Relaxed structures from a DFT study of the (3 3 10)[1-10] symmetric tilt grain boundary in C11b MoSi2

They can include metastable forms and reference structures, such as a clean host or a free molecule. Learned potentials proposed many of the starting structures, and made any amorphous part.

One form of the boundary (48 Mo and 96 Si atoms), relaxed in r2SCAN:
144
Lattice="4.528 0 0 0 16.2994 0 0 0 26.5796" pbc="T T T"
Si 3.886 10.516 0.063
Mo 1.619 7.051 0.26
Si 3.888 3.597 0.472
Si 1.624 0.155 0.658
Mo 3.887 13.015 0.836
Si 1.624 9.571 1.007
Si 3.881 6.131 1.16
Mo 1.628 2.673 1.371
Si 3.891 15.499 1.604
Si 1.622 12.075 1.718
Mo 3.879 8.616 1.863
Si 1.616 5.18 2.114
Si 3.9 1.71 2.227
Mo 1.625 14.568 2.5
Si 3.889 11.137 2.64
Si 1.606 7.702 2.78
Mo 3.879 4.241 3.019
Si 1.639 0.799 3.201
Si 3.876 13.631 3.391
Mo 1.618 10.177 3.474
Si 3.827 6.755 3.699
Si 1.634 3.348 3.9
Mo 3.937 16.148 4.12
Si 3.949 9.248 4.322
Si 1.641 12.575 4.272
Si 3.9 2.319 4.627
Mo 1.539 5.822 4.627
Si 1.68 15.322 4.97
Mo 3.879 11.741 5.196
Si 1.498 8.261 5.352
Si 3.785 4.991 5.58
Mo 1.664 1.512 5.681
Si 4.414 14.107 5.945
Mo 3.861 7.439 6.152
Si 1.174 3.864 6.375
Si 2.842 9.796 6.406
Si 3.95 1.646 6.9
Si 1.09 12.014 6.931
Mo 2.931 15.588 7.154
Si 2.378 5.957 7.361
Mo 0.6 9.662 7.625
Si 3.007 13.14 7.726
Si 0.766 0.111 7.954
Mo 2.913 3.591 8.11
Si 0.584 7.172 8.336
Si 2.892 10.469 8.679
Mo 0.725 13.972 8.679
Si 2.843 1.099 8.984
Si 0.623 4.425 9.034
Mo 2.855 7.998 9.186
Si 0.63 11.498 9.406
Si 2.965 14.905 9.607
Mo 0.646 2.028 9.832
Si 2.916 5.481 9.915
Si 0.625 8.949 10.105
Mo 2.913 12.391 10.287
Si 0.658 15.852 10.526
Si 2.903 2.987 10.666
Mo 0.639 6.419 10.806
Si 2.892 9.86 11.079
Si 0.648 13.33 11.192
Mo 2.913 0.466 11.443
Si 0.642 3.925 11.587
Si 2.901 7.349 11.702
Mo 0.636 10.823 11.934
Si 2.911 14.281 12.146
Si 0.64 1.422 12.299
Mo 2.905 4.865 12.47
Si 0.64 8.305 12.648
Si 2.904 11.747 12.834
Mo 0.645 15.2 13.046
Si 2.906 2.366 13.243
Si 0.642 5.783 13.353
Mo 2.909 9.249 13.55
Si 0.64 12.702 13.762
Si 2.904 16.144 13.948
Mo 0.641 3.284 14.126
Si 2.904 6.728 14.296
Si 0.647 10.168 14.45
Mo 2.9 13.626 14.661
Si 0.637 0.801 14.894
Si 2.906 4.224 15.008
Mo 0.649 7.684 15.152
Si 2.912 11.12 15.403
Si 0.628 14.589 15.517
Mo 2.903 1.731 15.789
Si 0.639 5.162 15.93
Si 2.922 8.597 16.07
Mo 0.649 12.058 16.308
Si 2.889 15.5 16.491
Si 0.652 2.669 16.681
Mo 2.91 6.122 16.764
Si 0.701 9.544 16.989
Si 2.894 12.951 17.19
Mo 0.591 0.152 17.41
Si 2.887 3.724 17.562
Si 0.579 7.051 17.612
Mo 2.989 10.477 17.916
Si 0.628 13.98 17.917
Si 2.848 0.978 18.26
Mo 0.649 4.559 18.485
Si 3.03 8.039 18.642
Si 0.743 11.309 18.87
Mo 2.864 14.787 18.971
Si 0.114 2.192 19.234
Mo 0.667 8.861 19.442
Si 1.686 6.504 19.696
Si 3.354 12.435 19.664
Si 3.438 4.285 20.221
Si 0.578 14.653 20.19
Mo 1.597 0.711 20.443
Si 2.15 10.342 20.651
Mo 3.928 6.638 20.915
Si 1.521 3.159 21.016
Si 3.762 16.188 21.244
Mo 1.615 12.708 21.4
Si 3.944 9.127 21.626
Mo 3.803 2.327 21.969
Si 1.636 5.83 21.969
Si 3.905 11.874 22.324
Si 1.685 15.201 22.274
Mo 1.673 8.302 22.476
Si 3.898 4.801 22.695
Si 1.563 1.395 22.897
Mo 3.882 14.272 23.121
Si 1.612 10.819 23.205
Si 3.903 7.35 23.394
Mo 1.615 3.909 23.577
Si 3.87 0.448 23.815
Si 1.625 13.312 23.956
Mo 3.889 9.881 24.096
Si 1.636 6.439 24.369
Si 3.88 2.97 24.482
Mo 1.615 15.833 24.733
Si 3.886 12.374 24.877
Si 1.627 8.95 24.992
Mo 3.892 5.477 25.224
Si 1.617 2.018 25.436
Si 3.888 14.878 25.589
Mo 1.623 11.434 25.759
Si 3.888 7.994 25.938
Si 1.624 4.552 26.124
Mo 3.883 1.099 26.335
Si 1.622 13.933 26.532

One form of the boundary (48 Mo and 96 Si atoms), relaxed in r2SCAN:
144
Lattice="4.528 0 0 0 16.2994 0 0 0 26.6615" pbc="T T T"
Si 0.602 10.477 0.066
Mo 2.869 7.007 0.247
Si 0.607 3.554 0.449
Si 2.874 0.115 0.612
Mo 0.605 12.976 0.816
Si 2.862 9.533 1.001
Si 0.609 6.083 1.149
Mo 2.869 2.63 1.324
Si 0.61 15.469 1.578
Si 2.869 12.043 1.717
Mo 0.604 8.577 1.855
Si 2.875 5.137 2.085
Si 0.604 1.685 2.24
Mo 2.872 14.526 2.466
Si 0.6 11.108 2.635
Si 2.872 7.675 2.764
Mo 0.614 4.187 3.021
Si 2.871 0.739 3.151
Si 0.621 13.604 3.386
Mo 2.87 10.143 3.47
Si 0.646 6.718 3.688
Si 2.894 3.234 3.768
Mo 0.573 16.107 4.065
Si 0.541 9.228 4.326
Si 2.856 12.545 4.267
Mo 2.906 5.791 4.589
Si 0.604 2.222 4.782
Si 2.823 15.276 4.91
Mo 0.612 11.722 5.18
Si 2.989 8.228 5.347
Mo 2.877 1.442 5.645
Si 0.563 4.977 5.648
Si 0.097 14.137 5.957
Si 2.747 3.873 6.054
Mo 0.632 7.414 6.157
Si 1.683 9.791 6.402
Si 3.488 12.036 6.973
Mo 1.67 15.557 7.152
Si 4.168 2.548 7.415
Si 2.124 5.995 7.429
Mo 3.94 9.676 7.638
Si 1.562 13.157 7.721
Si 3.936 0.167 7.824
Mo 1.684 3.638 8.21
Si 3.957 7.199 8.368
Si 1.666 10.501 8.675
Mo 3.847 13.989 8.677
Si 1.692 1.113 8.831
Si 3.974 4.548 9.108
Mo 1.699 8.024 9.217
Si 3.934 11.529 9.418
Si 1.615 14.948 9.594
Mo 3.922 2.091 9.832
Si 1.661 5.524 9.986
Si 3.93 8.993 10.126
Mo 1.651 12.423 10.301
Si 3.902 15.898 10.496
Si 1.664 2.987 10.728
Mo 3.927 6.471 10.854
Si 1.669 9.903 11.095
Si 3.917 13.372 11.197
Mo 1.651 0.509 11.436
Si 3.924 3.967 11.63
Si 1.661 7.399 11.742
Mo 3.926 10.861 11.955
Si 1.651 14.322 12.137
Si 3.921 1.431 12.339
Mo 1.662 4.903 12.507
Si 3.926 8.351 12.683
Si 1.659 11.792 12.844
Mo 3.916 15.238 13.051
Si 1.658 2.402 13.264
Si 3.926 5.823 13.396
Mo 1.659 9.293 13.578
Si 3.921 12.745 13.78
Si 1.654 16.184 13.943
Mo 3.923 3.323 14.147
Si 1.666 6.767 14.332
Si 3.919 10.216 14.48
Mo 1.659 13.67 14.655
Si 3.918 0.831 14.909
Si 1.659 4.257 15.048
Mo 3.924 7.722 15.186
Si 1.653 11.163 15.416
Si 3.924 14.614 15.57
Mo 1.656 1.773 15.797
Si 3.928 5.191 15.965
Si 1.656 8.625 16.094
Mo 3.914 12.112 16.351
Si 1.657 15.56 16.482
Si 3.907 2.696 16.717
Mo 1.658 6.157 16.801
Si 3.882 9.581 17.018
Si 1.634 13.066 17.098
Mo 3.955 0.192 17.396
Si 1.672 3.754 17.598
Si 3.987 7.071 17.657
Mo 1.622 10.508 17.92
Si 3.924 14.077 18.113
Si 1.705 1.024 18.24
Mo 3.916 4.577 18.511
Si 1.539 8.071 18.678
Si 3.965 11.323 18.978
Mo 1.651 14.858 18.975
Si 4.431 2.163 19.288
Si 1.781 12.426 19.384
Mo 3.896 8.885 19.488
Si 2.845 6.508 19.733
Si 1.04 4.263 20.303
Mo 2.858 0.743 20.483
Si 0.36 13.751 20.746
Si 2.404 10.305 20.76
Mo 0.588 6.623 20.969
Si 2.966 3.143 21.052
Si 0.592 16.132 21.155
Mo 2.844 12.662 21.541
Si 0.571 9.1 21.699
Mo 0.681 2.31 22.008
Si 2.862 5.798 22.006
Si 2.836 15.186 22.162
Si 0.554 11.751 22.439
Mo 2.829 8.276 22.548
Si 0.594 4.77 22.749
Si 2.913 1.351 22.925
Mo 0.606 14.209 23.162
Si 2.867 10.775 23.316
Si 0.598 7.306 23.457
Mo 2.877 3.876 23.632
Si 0.626 0.401 23.826
Si 2.864 13.313 24.059
Mo 0.601 9.828 24.185
Si 2.859 6.396 24.426
Si 0.611 2.927 24.528
Mo 2.877 15.79 24.767
Si 0.604 12.333 24.961
Si 2.867 8.901 25.072
Mo 0.602 5.439 25.286
Si 2.877 1.977 25.468
Si 0.607 14.869 25.67
Mo 2.866 11.396 25.838
Si 0.602 7.948 26.014
Si 2.869 4.507 26.174
Mo 0.612 1.061 26.382
Si 2.87 13.897 26.594

One form of the boundary (48 Mo and 96 Si atoms), relaxed in r2SCAN:
144
Lattice="4.528 0 0 0 16.2994 0 0 0 26.7243" pbc="T T T"
Si 3.101 14.477 0.075
Mo 0.818 11.037 0.259
Si 3.086 7.574 0.458
Si 0.848 4.156 0.587
Mo 3.114 0.672 0.779
Si 0.827 13.518 1.026
Si 3.071 10.066 1.129
Mo 0.831 6.645 1.331
Si 3.127 3.202 1.478
Si 0.855 16.044 1.695
Mo 3.075 12.595 1.944
Si 0.79 9.153 2.073
Si 3.111 5.73 2.256
Mo 0.87 2.261 2.382
Si 3.141 15.078 2.649
Si 0.788 11.664 2.829
Mo 3.037 8.219 2.972
Si 0.825 4.764 3.128
Si 3.128 1.307 3.214
Si 3.002 10.674 3.569
Mo 0.872 14.156 3.595
Si 0.766 7.335 3.821
Mo 3.155 3.779 3.981
Si 0.893 0.406 4.21
Mo 0.67 9.761 4.552
Si 3.18 13.239 4.561
Si 0.941 3.006 4.94
Mo 3.127 15.782 5.11
Si 1.956 5.771 5.167
Si 0.999 12.174 5.388
Si 3.311 1.926 5.552
Si 2.903 9.545 5.634
Mo 3.808 7.239 6.012
Si 0.794 15.014 6.157
Si 3.732 4.726 6.58
Mo 1.14 1.161 6.653
Si 1.416 8.156 6.847
Mo 3.645 11.581 6.977
Si 2.767 14.001 6.966
Mo 1.406 5.67 7.63
Si 3.503 2.037 7.776
Si 3.743 9.063 7.856
Si 1.316 12.333 7.949
Mo 3.738 15.921 8.231
Si 1.332 3.167 8.275
Si 3.673 6.554 8.499
Mo 1.43 9.966 8.775
Si 3.81 13.41 8.97
Si 1.43 0.491 9.103
Mo 3.647 4.036 9.224
Si 1.433 7.484 9.434
Si 3.691 10.914 9.587
Mo 1.453 14.335 9.836
Si 3.693 1.48 10.097
Si 1.403 4.95 10.139
Mo 3.694 8.407 10.36
Si 1.447 11.844 10.536
Si 3.713 15.286 10.708
Mo 1.42 2.454 10.91
Si 3.687 5.92 11.075
Si 1.431 9.347 11.23
Mo 3.701 12.788 11.435
Si 1.434 16.244 11.63
Si 3.686 3.396 11.796
Mo 1.43 6.832 11.983
Si 3.697 10.29 12.164
Si 1.434 13.73 12.299
Mo 3.689 0.895 12.559
Si 1.436 4.344 12.729
Si 3.7 7.776 12.87
Mo 1.427 11.219 13.064
Si 3.683 14.675 13.252
Si 1.427 1.822 13.437
Mo 3.71 5.263 13.621
Si 1.442 8.725 13.82
Si 3.68 12.143 13.949
Mo 1.414 15.628 14.141
Si 3.701 2.781 14.388
Si 1.457 6.234 14.491
Mo 3.697 9.654 14.693
Si 1.401 13.097 14.84
Si 3.673 0.256 15.058
Mo 1.453 3.705 15.306
Si 3.738 7.147 15.436
Si 1.417 10.569 15.618
Mo 3.658 14.038 15.744
Si 1.387 1.222 16.011
Si 3.74 4.635 16.191
Mo 1.491 8.08 16.334
Si 3.703 11.535 16.49
Si 1.4 14.992 16.577
Si 1.526 5.626 16.931
Mo 3.656 2.144 16.957
Si 3.762 8.964 17.183
Mo 1.373 12.52 17.344
Si 3.635 15.893 17.572
Si 1.348 3.06 17.924
Mo 3.858 6.538 17.915
Si 3.587 13.293 18.302
Mo 1.401 0.518 18.472
Si 2.572 10.529 18.529
Si 3.529 4.126 18.75
Si 1.217 14.374 18.914
Si 1.625 6.754 18.996
Mo 0.72 9.06 19.374
Si 3.734 1.286 19.519
Si 0.796 11.574 19.942
Mo 3.388 15.139 20.015
Si 3.112 8.144 20.21
Si 1.761 2.298 20.328
Mo 0.883 4.719 20.339
Mo 3.122 10.629 20.993
Si 1.025 14.263 21.138
Si 0.785 7.237 21.218
Si 3.212 3.967 21.311
Mo 0.79 0.379 21.593
Si 3.196 13.132 21.637
Si 0.855 9.745 21.862
Mo 3.098 6.333 22.137
Si 0.718 2.889 22.332
Si 3.098 15.809 22.465
Mo 0.881 12.264 22.587
Si 3.095 8.816 22.796
Si 0.837 5.385 22.95
Mo 3.075 1.965 23.198
Si 3.125 11.349 23.502
Si 0.835 14.82 23.46
Mo 0.834 7.892 23.722
Si 3.081 4.455 23.898
Si 0.815 1.013 24.07
Mo 3.108 13.846 24.272
Si 0.841 10.379 24.438
Si 3.097 6.952 24.592
Mo 0.827 3.511 24.797
Si 3.094 0.055 24.992
Si 0.842 12.903 25.158
Mo 3.098 9.468 25.345
Si 0.831 6.01 25.526
Si 3.094 2.57 25.661
Mo 0.839 15.405 25.921
Si 3.092 11.956 26.091
Si 0.828 8.524 26.232
Mo 3.101 5.08 26.426
Si 0.845 1.624 26.615

The cleaved cell (48 Mo and 96 Si atoms, net moment 0.5 μB), relaxed in r2SCAN:
144
Lattice="4.528 0 0 0 16.2994 0 0 0 39.5796" pbc="T T F"
Si 2.904 8.587 6.568
Si 0.858 11.899 6.933
Mo 2.907 15.611 7.038
Si 0.648 2.9 7.13
Si 2.579 6.088 7.264
Mo 0.637 9.539 7.489
Si 2.939 13.171 7.574
Si 0.645 0.132 7.819
Mo 2.92 3.606 8.015
Si 0.599 7.102 8.169
Si 2.916 10.506 8.209
Mo 0.647 13.95 8.56
Si 2.906 1.142 8.664
Si 0.641 4.584 8.857
Mo 2.908 7.988 9.121
Si 0.624 11.417 9.298
Si 2.91 14.934 9.416
Mo 0.646 2.063 9.646
Si 2.914 5.508 9.772
Si 0.642 8.936 9.954
Mo 2.905 12.406 10.118
Si 0.644 15.881 10.322
Si 2.91 3.004 10.491
Mo 0.644 6.441 10.723
Si 2.903 9.898 10.854
Si 0.639 13.353 11.017
Mo 2.907 0.485 11.268
Si 0.647 3.942 11.428
Si 2.914 7.369 11.607
Mo 0.645 10.842 11.791
Si 2.904 14.292 11.965
Si 0.642 1.428 12.141
Mo 2.908 4.876 12.343
Si 0.647 8.339 12.501
Si 2.906 11.764 12.659
Mo 0.639 15.223 12.882
Si 2.904 2.388 13.069
Si 0.646 5.81 13.211
Mo 2.915 9.281 13.409
Si 0.642 12.725 13.591
Si 2.902 16.175 13.765
Mo 0.641 3.304 13.979
Si 2.906 6.754 14.156
Si 0.651 10.195 14.299
Mo 2.902 13.656 14.498
Si 0.635 0.826 14.729
Si 2.906 4.25 14.857
Mo 0.652 7.712 15.017
Si 2.917 11.153 15.238
Si 0.631 14.619 15.348
Mo 2.903 1.756 15.635
Si 0.637 5.189 15.781
Si 2.924 8.633 15.918
Mo 0.653 12.092 16.155
Si 2.893 15.53 16.323
Si 0.652 2.696 16.527
Mo 2.909 6.151 16.627
Si 0.704 9.578 16.836
Si 2.9 12.987 17.028
Mo 0.594 0.184 17.253
Si 2.885 3.752 17.404
Si 0.577 7.084 17.466
Mo 2.993 10.516 17.767
Si 0.634 14.014 17.754
Si 2.852 1.008 18.093
Mo 0.647 4.588 18.338
Si 3.03 8.076 18.49
Si 0.75 11.35 18.712
Mo 2.871 14.827 18.809
Si 0.106 2.223 19.089
Mo 0.665 8.904 19.292
Si 1.686 6.542 19.544
Si 3.364 12.477 19.506
Si 0.585 14.691 20.031
Si 3.434 4.323 20.069
Mo 1.609 0.749 20.285
Si 2.168 10.377 20.486
Mo 3.929 6.676 20.761
Si 1.523 3.194 20.867
Si 3.771 16.223 21.093
Mo 1.624 12.742 21.239
Si 3.948 9.158 21.479
Mo 3.808 2.362 21.813
Si 1.638 5.863 21.817
Si 1.692 15.235 22.118
Si 3.915 11.907 22.17
Mo 1.677 8.336 22.313
Si 3.901 4.835 22.543
Si 1.569 1.427 22.746
Si 1.62 10.848 23.046
Mo 3.89 14.304 22.959
Si 3.906 7.38 23.244
Mo 1.619 3.94 23.418
Si 3.876 0.484 23.669
Si 1.633 13.343 23.802
Mo 3.897 9.911 23.934
Si 1.642 6.47 24.218
Si 3.884 3.001 24.338
Mo 1.62 15.864 24.574
Si 3.893 12.398 24.714
Si 1.637 8.977 24.839
Mo 3.899 5.504 25.061
Si 1.62 2.05 25.294
Si 3.892 14.905 25.433
Mo 1.63 11.46 25.598
Si 3.899 8.021 25.795
Si 1.631 4.577 25.979
Mo 3.884 1.128 26.181
Si 1.624 13.966 26.381
Si 3.896 10.533 26.493
Mo 1.635 7.081 26.673
Si 3.894 3.616 26.905
Si 1.621 0.189 27.095
Mo 3.89 13.03 27.244
Si 1.631 9.576 27.434
Si 3.898 6.141 27.591
Mo 1.629 2.692 27.799
Si 3.883 15.539 28.009
Si 1.621 12.082 28.149
Mo 3.895 8.635 28.295
Si 1.634 5.199 28.538
Si 3.895 1.759 28.738
Mo 1.626 14.597 28.907
Si 3.891 11.115 29.048
Si 1.633 7.718 29.241
Mo 3.897 4.266 29.398
Si 1.632 0.813 29.644
Si 3.856 13.614 29.751
Mo 1.626 10.201 29.916
Si 3.897 6.778 30.111
Si 1.633 3.35 30.394
Mo 3.896 16.132 30.526
Si 1.645 12.622 30.717
Si 3.894 9.279 30.914
Mo 1.633 5.851 30.971
Si 3.902 2.47 31.271
Mo 3.894 11.746 31.483
Si 1.701 15.329 31.491
Si 1.632 8.277 31.792
Si 3.896 4.993 31.91
Mo 1.639 1.422 32.07
Si 4.33 14.072 32.099
Mo 3.896 7.373 32.5
Si 3.91 0.901 33.011

The cleaved cell (48 Mo and 96 Si atoms, net moment 0.5 μB), relaxed in r2SCAN:
144
Lattice="4.528 0 0 0 16.2994 0 0 0 39.5796" pbc="T T F"
Si 1.095 11.933 6.773
Mo 2.915 15.675 6.839
Si 0.655 2.743 6.938
Si 2.566 5.906 7.255
Mo 0.642 9.604 7.323
Si 2.987 13.252 7.347
Si 0.653 0.17 7.61
Mo 2.928 3.55 7.811
Si 0.582 7.139 7.902
Si 2.922 10.444 8.061
Mo 0.654 13.976 8.335
Si 2.912 1.126 8.511
Si 0.634 4.564 8.601
Mo 2.895 7.978 8.859
Si 0.594 11.425 9.08
Si 2.914 14.943 9.213
Mo 0.653 2.061 9.46
Si 2.935 5.461 9.632
Si 0.637 8.932 9.74
Mo 2.901 12.404 9.9
Si 0.65 15.878 10.122
Si 2.916 2.983 10.301
Mo 0.649 6.436 10.464
Si 2.895 9.896 10.633
Si 0.633 13.355 10.797
Mo 2.913 0.479 11.073
Si 0.654 3.934 11.217
Si 2.915 7.381 11.343
Mo 0.639 10.834 11.564
Si 2.902 14.284 11.756
Si 0.646 1.417 11.946
Mo 2.913 4.875 12.125
Si 0.648 8.326 12.277
Si 2.902 11.762 12.437
Mo 0.639 15.215 12.673
Si 2.908 2.382 12.868
Si 0.65 5.803 12.99
Mo 2.914 9.271 13.178
Si 0.64 12.716 13.374
Si 2.902 16.164 13.562
Mo 0.645 3.302 13.767
Si 2.909 6.746 13.933
Si 0.651 10.187 14.074
Mo 2.901 13.645 14.283
Si 0.637 0.817 14.524
Si 2.91 4.239 14.651
Mo 0.653 7.704 14.788
Si 2.916 11.143 15.017
Si 0.63 14.608 15.136
Mo 2.905 1.749 15.424
Si 0.641 5.183 15.564
Si 2.925 8.624 15.693
Mo 0.652 12.081 15.934
Si 2.893 15.519 16.113
Si 0.653 2.688 16.317
Mo 2.912 6.144 16.402
Si 0.704 9.568 16.615
Si 2.899 12.975 16.812
Mo 0.595 0.173 17.041
Si 2.888 3.746 17.194
Si 0.581 7.075 17.245
Mo 2.992 10.504 17.543
Si 0.633 14.001 17.541
Si 2.853 0.996 17.883
Mo 0.65 4.58 18.123
Si 3.031 8.065 18.269
Si 0.75 11.337 18.493
Mo 2.87 14.813 18.595
Si 0.105 2.214 18.879
Mo 0.665 8.891 19.071
Si 1.686 6.534 19.33
Si 3.362 12.462 19.289
Si 3.43 4.315 19.85
Si 0.585 14.681 19.817
Mo 1.608 0.738 20.071
Si 2.161 10.366 20.274
Mo 3.929 6.665 20.544
Si 1.523 3.184 20.653
Si 3.77 16.213 20.878
Mo 1.624 12.731 21.024
Si 3.948 9.149 21.26
Mo 3.807 2.352 21.595
Si 1.638 5.852 21.6
Si 1.691 15.224 21.902
Si 3.914 11.897 21.954
Mo 1.677 8.326 22.098
Si 3.9 4.825 22.326
Si 1.568 1.417 22.531
Mo 3.889 14.293 22.744
Si 1.619 10.839 22.831
Si 3.906 7.371 23.025
Mo 1.619 3.93 23.202
Si 3.875 0.475 23.453
Si 1.632 13.335 23.587
Mo 3.896 9.902 23.721
Si 1.642 6.46 24
Si 3.883 2.991 24.12
Mo 1.619 15.854 24.356
Si 3.892 12.39 24.5
Si 1.635 8.971 24.624
Mo 3.898 5.497 24.844
Si 1.619 2.041 25.077
Si 3.892 14.898 25.218
Mo 1.629 11.452 25.387
Si 3.898 8.009 25.57
Si 1.63 4.567 25.761
Mo 3.885 1.12 25.963
Si 1.624 13.959 26.165
Si 3.892 10.529 26.28
Mo 1.632 7.072 26.458
Si 3.893 3.603 26.688
Si 1.623 0.182 26.877
Mo 3.891 13.021 27.031
Si 1.631 9.576 27.226
Si 3.894 6.13 27.369
Mo 1.628 2.683 27.58
Si 3.887 15.536 27.794
Si 1.621 12.082 27.941
Mo 3.889 8.629 28.076
Si 1.631 5.181 28.321
Si 3.896 1.757 28.529
Mo 1.631 14.59 28.683
Si 3.896 11.14 28.847
Si 1.632 7.698 28.999
Mo 3.892 4.257 29.181
Si 1.635 0.811 29.429
Si 3.864 13.632 29.536
Mo 1.611 10.189 29.722
Si 3.895 6.739 29.89
Si 1.624 3.334 30.18
Mo 3.902 16.127 30.307
Si 1.659 12.651 30.542
Si 3.962 9.242 30.562
Mo 1.634 5.84 30.766
Si 3.896 2.48 31.088
Mo 3.905 11.744 31.303
Si 1.701 15.322 31.254
Si 1.459 8.209 31.545
Si 3.927 4.951 31.703
Mo 1.632 1.412 31.85
Si 4.327 14.079 31.9
Mo 3.748 7.399 32.281
Si 2.849 9.84 32.538
Si 3.898 0.891 32.806
